Relaxed structures: Pm-3n V3Sb(100) on Pnma NiGe(001)

3 cells of V3Sb(100) on 4 of NiGe(001), with [011] along [010]; the film is strained by +2.3% and −1.1% in the plane and −0.1% along its normal. The learned potential PET-MAD placed the film on the substrate, for up to three pairs of terminations. DFT then relaxed up to 6 Å on each side of the interface, with the rest of the substrate held and the rest of the film rigid, and the same atoms of each slab alone.

The interface (32 Ge, 32 Ni, 15 Sb and 45 V atoms), relaxed in r2SCAN+rVV10:
124
Lattice="-6.8514 0 0 -3.4257 -10.6304 0 0 0 35.84" pbc="T T F"
Ge -9.416 -9.012 6.587
Ge -5.99 -9.012 6.587
Ge -5.99 -3.696 6.587
Ge -2.564 -3.696 6.587
Ni -7.705 -10.506 7.137
Ni -4.279 -10.506 7.137
Ni -7.705 -5.191 7.137
Ni -4.279 -5.191 7.137
Ni -7.705 -7.919 7.716
Ni -4.279 -7.919 7.716
Ni -4.279 -2.604 7.716
Ni -0.854 -2.604 7.716
Ge -5.992 -6.343 8.239
Ge -2.566 -6.343 8.239
Ge -5.992 -1.028 8.239
Ge -2.566 -1.028 8.239
Ge -7.705 -9.579 9.345
Ge -4.279 -9.579 9.345
Ge -7.705 -4.264 9.345
Ge -4.279 -4.264 9.345
Ni -9.419 -7.984 9.915
Ni -5.994 -7.984 9.915
Ni -5.994 -2.668 9.915
Ni -2.568 -2.668 9.915
Ni -5.992 -5.35 10.564
Ni -2.567 -5.35 10.564
Ni -5.992 -0.035 10.564
Ni -2.567 -0.035 10.564
Ge -7.707 -6.953 11.197
Ge -4.281 -6.953 11.197
Ge -4.281 -1.638 11.197
Ge -0.856 -1.638 11.197
Ge -9.451 -9.04 12.143
Ge -6.017 -9.018 12.237
Ge -2.631 -3.776 12.167
Ge -6.029 -3.62 12.228
Ni -7.634 -5.299 12.841
Ni -7.777 -10.605 12.894
Ni -4.273 -10.622 12.879
Ni -4.461 -5.314 12.964
Ni -4.191 -7.954 13.404
Ni -4.186 -2.562 13.401
Ni -1.058 -2.581 13.374
Ni -7.862 -8 13.471
Ge -6.059 -6.688 14.1
Ge -2.588 -6.279 14.057
Ge -6.042 -1.301 14.098
Ge -2.598 -0.906 14.184
Ge -7.838 -4.182 15.041
Ge -4.404 -4.044 15.117
Ge -7.835 -9.655 15.226
Ge -4.595 -9.175 15.329
Ni -2.581 -7.957 15.708
Ni -2.673 -2.663 15.713
Ni -6.045 -5.314 15.97
Ni -6.417 -0.103 16.072
Ni -6.643 -7.833 16.181
Ni -2.317 -0.129 16.548
Ge -8.442 -6.091 16.837
Ge -7.486 -2.065 16.858
Ge -4.476 -7.167 17.056
Ni -3.6 -4.887 17.224
Ni -5.425 -3.098 17.217
Ge -4.486 -0.813 17.154
V -2.983 -9.213 18.02
V -2.822 -2.442 18.141
V -6.296 -5.752 18.203
V -5.36 -8.409 19.233
Sb -7.99 -7.632 19.323
V -1.929 -4.911 19.272
V -7.284 -3.159 19.287
Sb -1.242 -0.441 19.272
V -7.266 -10.252 19.352
V -3.733 -6.641 19.418
Sb -4.611 -4.024 19.431
V -5.475 -1.398 19.374
V -9.755 -9.37 20.466
V -6.309 -5.826 20.534
V -2.909 -2.239 20.521
V -7.233 -1.4 21.738
V -5.458 -10.232 21.762
V -7.214 -8.505 21.776
Sb -4.622 -7.61 21.775
V -8.871 -6.696 21.768
V -3.774 -4.968 21.806
Sb -8.049 -4.046 21.766
V -5.467 -3.126 21.813
Sb -4.633 -0.499 21.792
V -9.769 -9.358 22.983
V -6.335 -5.819 23
V -2.906 -2.279 22.998
V -7.202 -10.233 24.206
V -5.462 -8.5 24.203
Sb -8.045 -7.597 24.204
V -3.776 -6.689 24.206
V -2.036 -4.957 24.203
Sb -4.619 -4.053 24.204
V -7.202 -3.146 24.206
V -5.462 -1.413 24.203
Sb -1.194 -0.51 24.204
V -9.756 -9.37 25.438
V -6.331 -5.826 25.438
V -2.905 -2.283 25.438
Sb -4.618 -7.598 26.559
Sb -8.044 -4.055 26.559
Sb -4.618 -0.511 26.559
V -5.453 -10.245 26.701
V -7.209 -8.496 26.701
V -8.878 -6.702 26.701
V -3.783 -4.952 26.701
V -5.453 -3.158 26.701
V -7.209 -1.409 26.701
V -9.759 -9.367 27.931
V -6.333 -5.824 27.931
V -2.908 -2.28 27.931
V -7.211 -10.245 28.875
V -5.457 -8.489 28.872
V -3.785 -6.702 28.875
V -2.031 -4.945 28.872
V -7.211 -3.158 28.875
V -5.457 -1.402 28.872
Sb -8.047 -7.596 29.28
Sb -4.622 -4.053 29.28
Sb -1.196 -0.509 29.28

The strained slab of Pm-3n V3Sb(100) alone (15 Sb and 45 V atoms), relaxed in r2SCAN+rVV10:
60
Lattice="-6.8514 0 0 -3.4257 -10.6304 0 0 0 25.6" pbc="T T F"
V -3.777 -8.552 7.222
V -5.807 -6.547 7.227
V -2.999 -2.302 7.358
Sb -8.214 -7.554 8.12
Sb -4.872 -4.055 8.148
Sb -1.266 -0.419 8.145
V -7.391 -10.342 8.408
V -2.172 -4.771 8.413
V -7.495 -3.096 8.463
V -5.494 -1.386 8.475
V -5.684 -8.505 8.583
V -3.893 -6.615 8.576
V -3.03 -9.314 9.456
V -6.527 -5.81 9.456
V -3.062 -2.241 9.521
V -5.593 -3.104 10.743
V -0.536 -1.38 10.743
V -5.594 -10.217 10.757
V -7.387 -8.434 10.753
V -2.174 -6.679 10.757
V -3.957 -4.894 10.757
Sb -4.779 -7.557 10.877
Sb -1.346 -4.027 10.854
Sb -4.78 -0.455 10.856
V -3.069 -9.325 12.019
V -6.491 -5.793 12.023
V -3.064 -2.246 12.042
V -7.363 -10.195 13.235
V -5.623 -8.462 13.232
Sb -8.206 -7.559 13.233
V -3.938 -6.651 13.235
V -2.197 -4.919 13.232
Sb -4.78 -4.015 13.233
V -7.363 -3.108 13.235
V -5.623 -1.375 13.232
Sb -1.355 -0.472 13.233
V -3.066 -9.332 14.467
V -6.492 -5.788 14.467
V -3.066 -2.245 14.467
Sb -4.779 -7.56 15.588
Sb -1.354 -4.017 15.588
Sb -4.779 -0.473 15.588
V -5.614 -10.207 15.731
V -7.37 -8.458 15.731
V -2.188 -6.664 15.731
V -3.944 -4.914 15.731
V -5.614 -3.12 15.731
V -0.519 -1.371 15.731
V -3.069 -9.329 16.96
V -6.495 -5.786 16.96
V -3.069 -2.243 16.96
V -7.372 -10.207 17.904
V -5.618 -8.451 17.901
V -3.947 -6.664 17.904
V -2.192 -4.907 17.901
V -7.372 -3.12 17.904
V -5.618 -1.364 17.901
Sb -8.208 -7.558 18.309
Sb -4.783 -4.015 18.309
Sb -1.357 -0.472 18.309

The interface (32 Ge, 32 Ni, 15 Sb and 45 V atoms), relaxed in r2SCAN+rVV10:
124
Lattice="-6.8514 0 0 -3.4257 -10.6304 0 0 0 35.84" pbc="T T F"
Ge -9.416 -9.012 6.513
Ge -5.99 -9.012 6.513
Ge -5.99 -3.696 6.513
Ge -2.564 -3.696 6.513
Ni -7.705 -10.506 7.063
Ni -4.279 -10.506 7.063
Ni -7.705 -5.191 7.063
Ni -4.279 -5.191 7.063
Ni -7.705 -7.919 7.643
Ni -4.279 -7.919 7.643
Ni -4.279 -2.604 7.643
Ni -0.854 -2.604 7.643
Ge -5.992 -6.343 8.165
Ge -2.566 -6.343 8.165
Ge -5.992 -1.028 8.165
Ge -2.566 -1.028 8.165
Ge -7.705 -9.579 9.271
Ge -4.279 -9.579 9.271
Ge -7.705 -4.264 9.271
Ge -4.279 -4.264 9.271
Ni -9.419 -7.984 9.841
Ni -5.994 -7.984 9.841
Ni -5.994 -2.668 9.841
Ni -2.568 -2.668 9.841
Ni -5.992 -5.35 10.49
Ni -2.567 -5.35 10.49
Ni -5.992 -0.035 10.49
Ni -2.567 -0.035 10.49
Ge -7.707 -6.953 11.123
Ge -4.281 -6.953 11.123
Ge -4.281 -1.638 11.123
Ge -0.856 -1.638 11.123
Ge -9.423 -8.973 12.114
Ge -5.97 -9.003 12.108
Ge -5.998 -3.689 12.112
Ge -2.565 -3.661 12.104
Ni -7.702 -10.57 12.699
Ni -7.754 -5.278 12.735
Ni -4.245 -5.309 12.728
Ni -4.238 -10.595 12.779
Ni -4.282 -2.613 13.35
Ni -4.3 -7.986 13.425
Ni -7.682 -7.937 13.382
Ni -0.842 -2.609 13.389
Ge -2.557 -6.418 14.046
Ge -6.02 -6.304 13.967
Ge -5.941 -0.989 14.016
Ge -2.564 -0.99 13.974
Ge -4.261 -4.319 14.928
Ge -7.631 -9.637 14.973
Ge -7.718 -4.271 15.027
Ge -4.236 -9.552 15.254
Ni -2.599 -2.723 15.5
Ni -6.215 -7.929 15.616
Ni -5.809 -2.7 15.591
Ni -9.188 -8.003 15.919
Ni -2.646 -5.331 16.256
Ni -6.001 -5.212 16.261
Ni -2.635 -0.186 16.318
Ge -0.736 -1.589 16.441
Ni -5.673 -0.052 16.356
Ge -4.369 -6.902 16.461
Ge -4.132 -2.019 17.126
Ge -7.68 -6.582 17.16
V -6.538 -3.478 18.366
V -8.48 -8.819 18.492
Sb -5.785 -8.122 18.633
V -3.191 -7.011 18.617
V -5.045 -5.381 18.622
Sb -2.42 -4.367 18.598
V -1.831 -1.747 18.592
V -6.863 -10.59 18.721
Sb -6.09 -0.738 18.741
V -4.305 -2.646 19.637
V -7.516 -6.243 19.751
V -4.254 -9.728 19.922
Sb -9.319 -7.957 21.03
V -5.064 -7.05 21.043
V -3.312 -5.324 20.998
Sb -5.922 -4.4 20.997
V -8.507 -10.589 21.071
V -6.755 -8.86 21.057
V -1.65 -3.52 21.062
V -6.796 -1.794 21.082
Sb -2.532 -0.907 21.065
V -4.214 -9.732 22.24
V -7.618 -6.171 22.21
V -4.229 -2.669 22.234
V -6.768 -10.602 23.461
V -8.508 -8.87 23.461
Sb -5.926 -7.964 23.461
V -3.343 -7.059 23.461
V -5.083 -5.327 23.461
Sb -2.5 -4.421 23.461
V -6.768 -3.515 23.461
V -1.657 -1.783 23.461
Sb -5.926 -0.877 23.461
V -4.215 -9.737 24.656
V -7.641 -6.194 24.656
V -4.215 -2.65 24.656
Sb -9.354 -7.963 25.84
Sb -5.928 -4.42 25.84
Sb -2.503 -0.876 25.84
V -8.514 -10.603 25.921
V -6.768 -8.864 25.919
V -5.088 -7.059 25.921
V -3.342 -5.321 25.919
V -1.662 -3.516 25.921
V -6.768 -1.778 25.919
V -4.214 -9.734 27.175
V -7.64 -6.191 27.175
V -4.214 -2.647 27.175
V -8.591 -8.787 28.273
V -3.265 -7.148 28.278
V -5.165 -5.244 28.273
V -6.69 -3.605 28.278
V -1.74 -1.7 28.273
V -3.265 -0.061 28.278
Sb -5.929 -7.965 28.452
Sb -2.503 -4.422 28.452
Sb -5.929 -0.878 28.452
V -4.213 -9.732 29.355
V -7.638 -6.188 29.355
V -4.213 -2.645 29.355

The strained slab of Pm-3n V3Sb(100) alone (15 Sb and 45 V atoms), relaxed in r2SCAN+rVV10:
60
Lattice="-6.8514 0 0 -3.4257 -10.6304 0 0 0 24" pbc="T T F"
Sb -5.913 -7.942 6.48
Sb -2.468 -4.379 6.479
Sb -5.904 -0.848 6.472
V -6.826 -10.488 6.968
V -8.404 -8.954 6.989
V -3.417 -6.912 6.981
V -4.963 -5.407 6.974
V -6.824 -3.379 6.982
V -1.555 -1.837 6.971
V -4.192 -9.704 7.884
V -7.617 -6.162 7.893
V -4.185 -2.615 7.887
V -8.492 -10.57 9.093
V -6.742 -8.835 9.105
V -5.071 -7.036 9.098
V -3.304 -5.29 9.097
V -1.637 -3.486 9.101
V -6.737 -1.751 9.095
Sb -9.333 -7.932 9.234
Sb -5.896 -4.393 9.231
Sb -2.476 -0.845 9.233
V -4.19 -9.705 10.365
V -7.615 -6.162 10.359
V -4.188 -2.617 10.364
V -6.743 -10.569 11.595
V -8.483 -8.838 11.595
Sb -5.9 -7.932 11.595
V -3.317 -7.026 11.595
V -5.057 -5.294 11.595
Sb -2.475 -4.388 11.595
V -6.743 -3.483 11.595
V -1.631 -1.751 11.595
Sb -5.9 -0.845 11.595
V -4.189 -9.705 12.79
V -7.615 -6.161 12.79
V -4.189 -2.618 12.79
Sb -9.328 -7.931 13.974
Sb -5.903 -4.387 13.974
Sb -2.477 -0.844 13.974
V -8.488 -10.57 14.055
V -6.742 -8.832 14.053
V -5.062 -7.027 14.055
V -3.316 -5.289 14.053
V -1.637 -3.483 14.055
V -6.742 -1.745 14.053
V -4.189 -9.702 15.309
V -7.614 -6.158 15.309
V -4.189 -2.615 15.309
V -8.566 -8.755 16.406
V -3.239 -7.116 16.412
V -5.14 -5.211 16.406
V -6.665 -3.572 16.412
V -1.714 -1.668 16.406
V -3.239 -0.029 16.412
Sb -5.903 -7.933 16.585
Sb -2.478 -4.389 16.585
Sb -5.903 -0.846 16.585
V -4.187 -9.699 17.489
V -7.613 -6.156 17.489
V -4.187 -2.612 17.489
